Relaxed structures: amorphous Nb0.7Zr0.3O2.35 on 4H-SiC

The learned potential PET-MAD made the insulator by melting and quenching. DFT then relaxed each cell, the stacks only partly.

A periodic stack with two interfaces, and hydrogen caps where the channel is cut (C120H24Nb20O78Si120Zr8), relaxed in r2SCAN:
370
Lattice="9.2284 5.328 0 -9.2284 5.328 0 0 0 47.1266" pbc="T T T"
Si -6.173 5.294 0.048
Si -3.087 5.33 0.002
Si -0.026 5.311 0.008
Si -4.605 7.98 0.035
Si -0.001 10.609 0.013
Si 1.513 7.948 0.099
C -3.061 1.777 0.583
C 0.007 1.754 0.56
C -4.617 4.422 0.601
C -1.556 4.437 0.644
C 1.529 4.424 0.588
C 4.631 4.434 0.614
C -6.152 7.085 0.616
C -0.039 7.08 0.631
C 3.098 7.07 0.557
C -1.54 9.746 0.623
C -3.09 7.088 0.651
C 1.527 9.742 0.68
Si -3.073 1.778 2.493
Si 0.002 1.773 2.49
Si -4.612 4.435 2.506
Si -1.542 4.439 2.518
Si 1.537 4.436 2.494
Si 4.619 4.44 2.505
Si -6.153 7.101 2.512
Si -3.077 7.101 2.526
Si -0.013 7.098 2.521
Si 3.088 7.093 2.491
Si -1.539 9.762 2.511
Si 1.534 9.766 2.541
C -1.538 0.888 3.142
C 1.538 0.888 3.142
C -6.152 3.552 3.142
C -3.076 3.552 3.142
C 0 3.552 3.142
C 3.076 3.552 3.142
C 6.152 3.552 3.142
C -4.614 6.216 3.142
C -1.538 6.216 3.142
C 1.538 6.216 3.142
C 4.614 6.216 3.142
C 0 8.88 3.142
Si -1.538 0.888 5.036
Si 1.538 0.888 5.036
Si -6.152 3.552 5.036
Si -3.076 3.552 5.036
Si 0 3.552 5.036
Si 3.076 3.552 5.036
Si 6.152 3.552 5.036
Si -4.614 6.216 5.036
Si -1.538 6.216 5.036
Si 1.538 6.216 5.036
Si 4.614 6.216 5.036
Si 0 8.88 5.036
C -3.076 1.776 5.666
C 0 1.776 5.666
C 3.076 1.776 5.666
C -7.69 4.44 5.666
C -4.614 4.44 5.666
C -1.538 4.44 5.666
C 1.538 4.44 5.666
C 4.614 4.44 5.666
C 7.69 4.44 5.666
C -3.076 7.104 5.666
C 0 7.104 5.666
C 3.076 7.104 5.666
Si -3.076 1.776 7.554
Si 0 1.776 7.554
Si 3.076 1.776 7.554
Si -7.69 4.44 7.554
Si -4.614 4.44 7.554
Si -1.538 4.44 7.554
Si 1.538 4.44 7.554
Si 4.614 4.44 7.554
Si 7.69 4.44 7.554
Si -3.076 7.104 7.554
Si 0 7.104 7.554
Si 3.076 7.104 7.554
C 0 0 8.178
C -4.614 2.664 8.178
C -1.538 2.664 8.178
C 1.538 2.664 8.178
C 4.614 2.664 8.178
C -6.152 5.328 8.178
C -3.076 5.328 8.178
C 0 5.328 8.178
C 3.076 5.328 8.178
C 6.152 5.328 8.178
C -1.538 7.992 8.178
C 1.538 7.992 8.178
Si 0 0 10.071
Si -4.614 2.664 10.071
Si -1.538 2.664 10.071
Si 1.538 2.664 10.071
Si 4.614 2.664 10.071
Si -6.152 5.328 10.071
Si -3.076 5.328 10.071
Si 0 5.328 10.071
Si 3.076 5.328 10.071
Si 6.152 5.328 10.071
Si -1.538 7.992 10.071
Si 1.538 7.992 10.071
C -3.076 1.776 10.702
C 0 1.776 10.702
C 3.076 1.776 10.702
C -7.69 4.44 10.702
C -4.614 4.44 10.702
C -1.538 4.44 10.702
C 1.538 4.44 10.702
C 4.614 4.44 10.702
C 7.69 4.44 10.702
C -3.076 7.104 10.702
C 0 7.104 10.702
C 3.076 7.104 10.702
H -3.076 1.776 11.772
H 0 1.776 11.772
H 3.076 1.776 11.772
H -7.69 4.44 11.772
H -4.614 4.44 11.772
H -1.538 4.44 11.772
H 1.538 4.44 11.772
H 4.614 4.44 11.772
H 7.69 4.44 11.772
H -3.076 7.104 11.772
H 0 7.104 11.772
H 3.076 7.104 11.772
H -3.076 1.776 15.632
H 0 1.776 15.632
H 3.076 1.776 15.632
H -7.69 4.44 15.632
H -4.614 4.44 15.632
H -1.538 4.44 15.632
H 1.538 4.44 15.632
H 4.614 4.44 15.632
H 7.69 4.44 15.632
H -3.076 7.104 15.632
H 0 7.104 15.632
H 3.076 7.104 15.632
C -3.076 1.776 16.702
C 0 1.776 16.702
C 3.076 1.776 16.702
C -7.69 4.44 16.702
C -4.614 4.44 16.702
C -1.538 4.44 16.702
C 1.538 4.44 16.702
C 4.614 4.44 16.702
C 7.69 4.44 16.702
C -3.076 7.104 16.702
C 0 7.104 16.702
C 3.076 7.104 16.702
Si 0 0 17.333
Si -4.614 2.664 17.333
Si -1.538 2.664 17.333
Si 1.538 2.664 17.333
Si 4.614 2.664 17.333
Si -6.152 5.328 17.333
Si -3.076 5.328 17.333
Si 0 5.328 17.333
Si 3.076 5.328 17.333
Si 6.152 5.328 17.333
Si -1.538 7.992 17.333
Si 1.538 7.992 17.333
C 0 0 19.227
C -4.614 2.664 19.227
C -1.538 2.664 19.227
C 1.538 2.664 19.227
C 4.614 2.664 19.227
C -6.152 5.328 19.227
C -3.076 5.328 19.227
C 0 5.328 19.227
C 3.076 5.328 19.227
C 6.152 5.328 19.227
C -1.538 7.992 19.227
C 1.538 7.992 19.227
Si -3.076 1.776 19.85
Si 0 1.776 19.85
Si 3.076 1.776 19.85
Si -7.69 4.44 19.85
Si -4.614 4.44 19.85
Si -1.538 4.44 19.85
Si 1.538 4.44 19.85
Si 4.614 4.44 19.85
Si 7.69 4.44 19.85
Si -3.076 7.104 19.85
Si 0 7.104 19.85
Si 3.076 7.104 19.85
C -3.076 1.776 21.738
C 0 1.776 21.738
C 3.076 1.776 21.738
C -7.69 4.44 21.738
C -4.614 4.44 21.738
C -1.538 4.44 21.738
C 1.538 4.44 21.738
C 4.614 4.44 21.738
C 7.69 4.44 21.738
C -3.076 7.104 21.738
C 0 7.104 21.738
C 3.076 7.104 21.738
Si -1.538 0.888 22.369
Si 1.538 0.888 22.369
Si -6.152 3.552 22.369
Si -3.076 3.552 22.369
Si 0 3.552 22.369
Si 3.076 3.552 22.369
Si 6.152 3.552 22.369
Si -4.614 6.216 22.369
Si -1.538 6.216 22.369
Si 1.538 6.216 22.369
Si 4.614 6.216 22.369
Si 0 8.88 22.369
C -1.538 0.888 24.262
C 1.538 0.888 24.262
C -6.152 3.552 24.262
C -3.076 3.552 24.262
C 0 3.552 24.262
C 3.076 3.552 24.262
C 6.152 3.552 24.262
C -4.614 6.216 24.262
C -1.538 6.216 24.262
C 1.538 6.216 24.262
C 4.614 6.216 24.262
C 0 8.88 24.262
Si 0 1.781 24.887
Si 3.078 1.777 24.878
Si -7.691 4.446 24.916
Si -4.615 4.439 24.896
Si -1.537 4.441 24.888
Si 1.542 4.444 24.892
Si 4.611 4.442 24.897
Si 7.69 4.441 24.905
Si -3.084 7.105 24.894
Si 0.006 7.106 24.899
Si 3.084 7.104 24.903
Si 6.15 7.101 24.909
C 3.077 1.788 26.745
C -3.071 1.775 26.816
C 0.005 1.803 26.769
C -4.616 4.447 26.785
C 7.692 4.444 26.814
C -1.538 4.455 26.77
C 1.55 4.463 26.777
C 4.607 4.452 26.781
C -3.095 7.115 26.789
C 0.019 7.12 26.803
C 3.1 7.117 26.8
C -7.692 4.468 26.85
Si -0.021 0.049 27.435
Si -1.529 2.679 27.392
Si 1.556 2.681 27.361
Si 4.584 2.684 27.411
Si -3.08 5.334 27.383
Si 0.003 5.334 27.404
Si 3.087 5.346 27.435
Si 6.139 5.314 27.442
Si -6.128 5.369 27.417
Si -1.542 7.982 27.382
Si 1.572 8.006 27.42
Si -4.597 2.686 27.452
O -1.547 2.703 29.049
O 1.621 2.713 29.003
O -3.058 5.269 29.032
O 0.036 5.286 29.035
O -1.6 7.852 29.015
O -0.162 0.253 29.059
O 4.442 2.733 29.052
O -4.551 2.763 29.116
O 6.041 5.191 29.076
O 3.087 5.369 29.108
O -6.01 5.538 29.051
O 1.771 7.991 29.062
Nb -2.934 3.673 30.321
Zr 1.325 4.368 30.315
Nb -6.061 6.878 30.445
Zr 4.909 4.436 30.523
Nb 2.81 7.376 30.541
Nb -0.37 1.383 30.609
Nb -1.977 6.926 30.621
O 1.523 1.063 31.03
O 0.111 3.14 31.236
O 3.113 3.471 31.156
O 1.574 6.195 31.193
O -2.215 2.045 31.267
O -2.055 5.107 31.285
O 4.192 6.244 31.332
O -3.525 7.786 31.257
O -4.224 3.42 31.57
O -0.923 7.866 31.706
O 8.576 5.387 31.897
O -5.298 6.214 32
O 2.379 8.557 31.968
O 6.091 4.906 32.256
Zr 5.638 7.066 32.753
Nb -1.47 9.414 33.14
Zr -4.402 7.311 33.468
O -2.623 8.05 33.811
Nb 2.053 8.166 33.806
O 0.297 8.61 33.829
O 4.17 8.232 33.955
O -2.375 2.496 34.157
O 2.213 6.311 34.28
O 3.686 3.347 34.489
O -4.202 5.647 34.596
O 5.112 5.869 34.614
O 7.766 5.155 34.662
Nb 3.514 5.151 35.109
O -6.753 4.045 35.278
Nb -4.862 4.126 35.447
Zr -2.274 1.341 35.72
O -3.986 2.742 36.556
O 3.462 5.557 36.859
O -0.746 1.869 36.995
O -5.162 5.183 37.146
O 6.072 5.772 37.417
O -7.857 5.295 37.988
Nb 4.803 6.817 38.197
Nb 0.092 1.26 38.526
O 3.352 8.357 38.64
Nb -6.121 4.823 38.685
O 1.077 2.594 39.354
O -3.396 2.217 39.52
O 4.004 5.681 39.686
O -1.084 0.823 39.84
O -5.128 5.882 40.044
O -7.285 4.966 40.513
O -0.473 8.718 40.452
O 1.459 5.083 40.636
O -0.98 3.311 40.918
Nb 0.853 3.462 41.142
O 2.036 7.514 41.234
Zr -2.299 1.856 41.269
Nb 3.14 6.002 41.268
Nb 0.853 8.993 41.476
O 2.234 2.313 41.836
Nb -5.911 5.999 41.786
O 4.807 7.009 42.098
O -4.747 4.628 42.565
O 3.248 4.749 42.629
O 7.597 5.889 42.6
O -7.335 5.257 42.898
O -2.545 3.193 43.119
O 0.346 3.855 43.119
O -4.934 7.089 43.217
O -2.816 8.605 43.214
O -1.924 5.883 43.29
O 0.071 8.916 43.301
Nb -4.472 3.014 43.502
O 2.846 8.245 43.576
Zr 7.59 4.639 44.105
Nb -3.144 7.044 44.135
Zr 3.091 3.424 44.234
Nb -1.127 4.294 44.155
Nb 1.662 9.446 44.477
O 1.715 2.641 45.428
O -4.435 2.73 45.404
O 3.148 5.012 45.44
O -1.414 2.888 45.467
O -6.34 5.143 45.532
O -0.171 5.272 45.489
O 6.313 5.346 45.471
O -3.073 5.437 45.482
O -4.59 7.962 45.497
O -1.799 7.986 45.462
O 0.044 10.424 45.471
O 1.4 7.953 45.607
Si 1.554 2.643 47.068
Si -4.584 2.659 47.058
Si -1.523 2.686 47.097
Si 3.088 5.269 47.061
Si 6.172 5.325 47.096
Si -1.584 7.971 47.112

A periodic stack with two interfaces, and hydrogen caps where the channel is cut (C120H24Nb20O78Si120Zr8), relaxed in r2SCAN:
370
Lattice="9.2284 5.328 0 -9.2284 5.328 0 0 0 47.6057" pbc="T T T"
Si 1.53 2.633 0.004
Si -1.555 2.689 0.019
Si 0.009 5.334 0.025
Si 3.068 5.3 0.033
Si -1.529 7.975 0.036
Si 1.528 7.956 0.005
Si -4.61 7.985 0.08
C -0.013 1.776 0.607
C 1.533 4.412 0.631
C 4.617 4.442 0.631
C -4.62 4.452 0.593
C -1.539 4.461 0.629
C -6.159 7.078 0.624
C -3.081 7.101 0.642
C 3.091 7.092 0.599
C 6.151 7.101 0.629
C 1.506 9.748 0.604
C -1.538 9.764 0.62
C 0.01 7.097 0.663
Si -0.002 1.777 2.508
Si -4.614 4.445 2.497
Si -1.539 4.446 2.512
Si 1.535 4.431 2.519
Si 4.617 4.444 2.52
Si -6.154 7.095 2.517
Si -3.077 7.099 2.522
Si 0.004 7.104 2.527
Si 3.081 7.1 2.507
Si 6.151 7.103 2.511
Si -1.535 9.768 2.508
Si 1.528 9.761 2.505
C -1.538 0.888 3.142
C 1.538 0.888 3.142
C -6.152 3.552 3.142
C -3.076 3.552 3.142
C 0 3.552 3.142
C 3.076 3.552 3.142
C 6.152 3.552 3.142
C -4.614 6.216 3.142
C -1.538 6.216 3.142
C 1.538 6.216 3.142
C 4.614 6.216 3.142
C 0 8.88 3.142
Si -1.538 0.888 5.036
Si 1.538 0.888 5.036
Si -6.152 3.552 5.036
Si -3.076 3.552 5.036
Si 0 3.552 5.036
Si 3.076 3.552 5.036
Si 6.152 3.552 5.036
Si -4.614 6.216 5.036
Si -1.538 6.216 5.036
Si 1.538 6.216 5.036
Si 4.614 6.216 5.036
Si 0 8.88 5.036
C -3.076 1.776 5.666
C 0 1.776 5.666
C 3.076 1.776 5.666
C -7.69 4.44 5.666
C -4.614 4.44 5.666
C -1.538 4.44 5.666
C 1.538 4.44 5.666
C 4.614 4.44 5.666
C 7.69 4.44 5.666
C -3.076 7.104 5.666
C 0 7.104 5.666
C 3.076 7.104 5.666
Si -3.076 1.776 7.554
Si 0 1.776 7.554
Si 3.076 1.776 7.554
Si -7.69 4.44 7.554
Si -4.614 4.44 7.554
Si -1.538 4.44 7.554
Si 1.538 4.44 7.554
Si 4.614 4.44 7.554
Si 7.69 4.44 7.554
Si -3.076 7.104 7.554
Si 0 7.104 7.554
Si 3.076 7.104 7.554
C 0 0 8.178
C -4.614 2.664 8.178
C -1.538 2.664 8.178
C 1.538 2.664 8.178
C 4.614 2.664 8.178
C -6.152 5.328 8.178
C -3.076 5.328 8.178
C 0 5.328 8.178
C 3.076 5.328 8.178
C 6.152 5.328 8.178
C -1.538 7.992 8.178
C 1.538 7.992 8.178
Si 0 0 10.071
Si -4.614 2.664 10.071
Si -1.538 2.664 10.071
Si 1.538 2.664 10.071
Si 4.614 2.664 10.071
Si -6.152 5.328 10.071
Si -3.076 5.328 10.071
Si 0 5.328 10.071
Si 3.076 5.328 10.071
Si 6.152 5.328 10.071
Si -1.538 7.992 10.071
Si 1.538 7.992 10.071
C -3.076 1.776 10.702
C 0 1.776 10.702
C 3.076 1.776 10.702
C -7.69 4.44 10.702
C -4.614 4.44 10.702
C -1.538 4.44 10.702
C 1.538 4.44 10.702
C 4.614 4.44 10.702
C 7.69 4.44 10.702
C -3.076 7.104 10.702
C 0 7.104 10.702
C 3.076 7.104 10.702
H -3.076 1.776 11.772
H 0 1.776 11.772
H 3.076 1.776 11.772
H -7.69 4.44 11.772
H -4.614 4.44 11.772
H -1.538 4.44 11.772
H 1.538 4.44 11.772
H 4.614 4.44 11.772
H 7.69 4.44 11.772
H -3.076 7.104 11.772
H 0 7.104 11.772
H 3.076 7.104 11.772
H -3.076 1.776 15.632
H 0 1.776 15.632
H 3.076 1.776 15.632
H -7.69 4.44 15.632
H -4.614 4.44 15.632
H -1.538 4.44 15.632
H 1.538 4.44 15.632
H 4.614 4.44 15.632
H 7.69 4.44 15.632
H -3.076 7.104 15.632
H 0 7.104 15.632
H 3.076 7.104 15.632
C -3.076 1.776 16.702
C 0 1.776 16.702
C 3.076 1.776 16.702
C -7.69 4.44 16.702
C -4.614 4.44 16.702
C -1.538 4.44 16.702
C 1.538 4.44 16.702
C 4.614 4.44 16.702
C 7.69 4.44 16.702
C -3.076 7.104 16.702
C 0 7.104 16.702
C 3.076 7.104 16.702
Si 0 0 17.333
Si -4.614 2.664 17.333
Si -1.538 2.664 17.333
Si 1.538 2.664 17.333
Si 4.614 2.664 17.333
Si -6.152 5.328 17.333
Si -3.076 5.328 17.333
Si 0 5.328 17.333
Si 3.076 5.328 17.333
Si 6.152 5.328 17.333
Si -1.538 7.992 17.333
Si 1.538 7.992 17.333
C 0 0 19.227
C -4.614 2.664 19.227
C -1.538 2.664 19.227
C 1.538 2.664 19.227
C 4.614 2.664 19.227
C -6.152 5.328 19.227
C -3.076 5.328 19.227
C 0 5.328 19.227
C 3.076 5.328 19.227
C 6.152 5.328 19.227
C -1.538 7.992 19.227
C 1.538 7.992 19.227
Si -3.076 1.776 19.85
Si 0 1.776 19.85
Si 3.076 1.776 19.85
Si -7.69 4.44 19.85
Si -4.614 4.44 19.85
Si -1.538 4.44 19.85
Si 1.538 4.44 19.85
Si 4.614 4.44 19.85
Si 7.69 4.44 19.85
Si -3.076 7.104 19.85
Si 0 7.104 19.85
Si 3.076 7.104 19.85
C -3.076 1.776 21.738
C 0 1.776 21.738
C 3.076 1.776 21.738
C -7.69 4.44 21.738
C -4.614 4.44 21.738
C -1.538 4.44 21.738
C 1.538 4.44 21.738
C 4.614 4.44 21.738
C 7.69 4.44 21.738
C -3.076 7.104 21.738
C 0 7.104 21.738
C 3.076 7.104 21.738
Si -1.538 0.888 22.369
Si 1.538 0.888 22.369
Si -6.152 3.552 22.369
Si -3.076 3.552 22.369
Si 0 3.552 22.369
Si 3.076 3.552 22.369
Si 6.152 3.552 22.369
Si -4.614 6.216 22.369
Si -1.538 6.216 22.369
Si 1.538 6.216 22.369
Si 4.614 6.216 22.369
Si 0 8.88 22.369
C -1.538 0.888 24.262
C 1.538 0.888 24.262
C -6.152 3.552 24.262
C -3.076 3.552 24.262
C 0 3.552 24.262
C 3.076 3.552 24.262
C 6.152 3.552 24.262
C -4.614 6.216 24.262
C -1.538 6.216 24.262
C 1.538 6.216 24.262
C 4.614 6.216 24.262
C 0 8.88 24.262
Si -3.072 1.784 24.901
Si -0.002 1.775 24.893
Si -4.617 4.448 24.915
Si -1.544 4.441 24.9
Si 1.536 4.438 24.881
Si 4.617 4.438 24.865
Si 7.691 4.443 24.882
Si -6.15 7.102 24.903
Si -3.076 7.105 24.866
Si 0.003 7.105 24.89
Si 3.075 7.1 24.897
Si 1.54 9.757 24.906
C 4.631 4.439 26.73
C -3.071 7.12 26.722
C -3.068 1.805 26.809
C -0.003 1.771 26.767
C 3.083 1.782 26.804
C 1.531 4.44 26.758
C -4.628 4.467 26.832
C -1.558 4.454 26.797
C 7.691 4.455 26.78
C 0.001 7.107 26.787
C 3.082 7.083 26.792
C 1.536 9.731 26.806
Si 6.153 5.351 27.345
Si -4.624 2.679 27.41
Si 1.532 2.665 27.396
Si -9.221 5.325 27.381
Si -0.009 5.326 27.364
Si 3.088 5.284 27.354
Si -3.086 5.382 27.419
Si -4.589 7.998 27.365
Si -1.546 8.001 27.353
Si -1.516 2.684 27.455
Si -6.193 5.34 27.461
Si 1.549 7.94 27.458
O 1.466 2.666 29.013
O 3.205 5.099 28.989
O -9.168 5.307 29.029
O 0.016 5.3 29.017
O 6.067 5.365 29.013
O -3.097 5.682 29.048
O -1.597 7.987 28.992
O 4.511 8.049 29.032
O -4.411 8.093 29.017
O -1.376 2.78 29.075
O -6.407 5.359 29.092
O 1.58 7.739 29.131
Nb 4.73 4.745 30.138
Nb -2.884 7.22 30.236
Zr 0.07 3.367 30.358
Nb -7.902 5.535 30.421
Nb 0.589 6.554 30.539
Zr 3.603 8.071 30.753
O 5.652 3.437 31.193
O 1.109 4.941 31.215
O 4.283 6.122 31.223
O -1.105 6.87 31.195
O 0.911 1.748 31.324
O -6.535 4.523 31.505
O 0.244 9.756 31.632
O -3.521 6.05 31.666
O 1.833 7.443 31.707
O -4.041 3.225 31.866
O -1.305 3.883 31.907
Nb -2.915 4.494 32.479
Nb 1.393 9.141 33.031
O -5.977 3.701 33.924
O 0.806 7.773 34.226
O -3.338 4.632 34.335
O -8.347 4.891 34.446
Nb -4.85 4.027 35.34
Nb 0.942 8.785 35.922
O -4.083 2.574 36.183
O -1.198 5.381 36.234
O 2.624 8.101 36.434
O -5.443 5.373 36.491
O -0.401 7.984 36.874
O -3.085 7.724 36.974
O -8.122 4.998 37.056
Nb -1.603 6.496 37.45
O 4.719 5.154 37.506
Zr 3.99 6.99 37.612
Nb -6.769 6.073 37.864
O 3.425 2.483 37.981
Nb 5.029 3.382 38.092
O 0.846 1.942 38.427
O -2.957 5.296 38.434
O 2.37 6.702 38.825
O -4.28 2.674 39.017
O -0.488 6.285 39.069
O -6.358 5.293 39.346
Nb -3.197 4.002 39.688
O -3.442 8.617 39.718
Nb 0.057 2.04 40.048
O -1.539 3.12 40.043
Nb 1.024 6.749 40.055
O -0.121 0.273 40.562
O 0.995 8.417 40.903
O 3.982 4.837 40.977
O 1.302 2.811 41.109
O -4.079 4.766 41.077
O 1.408 5.408 41.229
O 3.834 2.314 41.455
O -1.564 7.949 41.475
Nb -0.488 9.422 41.77
Zr 5.755 3.323 41.936
Nb 2.725 4.002 41.875
O 7.016 5.032 42.064
Zr -5.212 5.838 42.418
O -3.615 6.765 43.07
O -6.882 4.921 43.337
O 4.218 4.041 43.389
O -0.029 1.694 43.634
O -0.066 9.812 43.558
O -2.78 1.824 43.739
O -4.45 4.21 43.736
O 1.783 4.506 43.709
O -1.772 4.702 43.728
O -0.145 6.879 43.687
O 2.649 7.152 43.711
O 2.758 1.941 43.8
O -2.531 8.763 43.907
Zr 7.293 5.333 44.289
Nb 1.206 0.827 44.489
Zr -2.071 6.759 44.472
Nb -2.779 3.469 44.571
Nb 1.269 6.187 44.57
Zr 3.16 8.81 44.673
Nb 3.233 3.481 44.881
O -0.07 0.133 45.917
O 1.64 2.525 45.941
O -4.549 2.807 45.95
O -6.403 5.19 45.944
O -3.004 5.391 45.921
O 4.517 2.733 46.024
O -1.641 2.802 46.009
O 2.964 5.142 45.973
O 6.211 5.332 45.972
O 0.139 5.442 46
O 1.637 7.829 45.954
O -1.511 7.858 46.047
Si -4.588 2.671 47.6
Si -6.192 5.3 47.583
Si -3.069 5.348 47.569
Si 6.161 5.326 47.586
Si 9.199 5.333 47.585
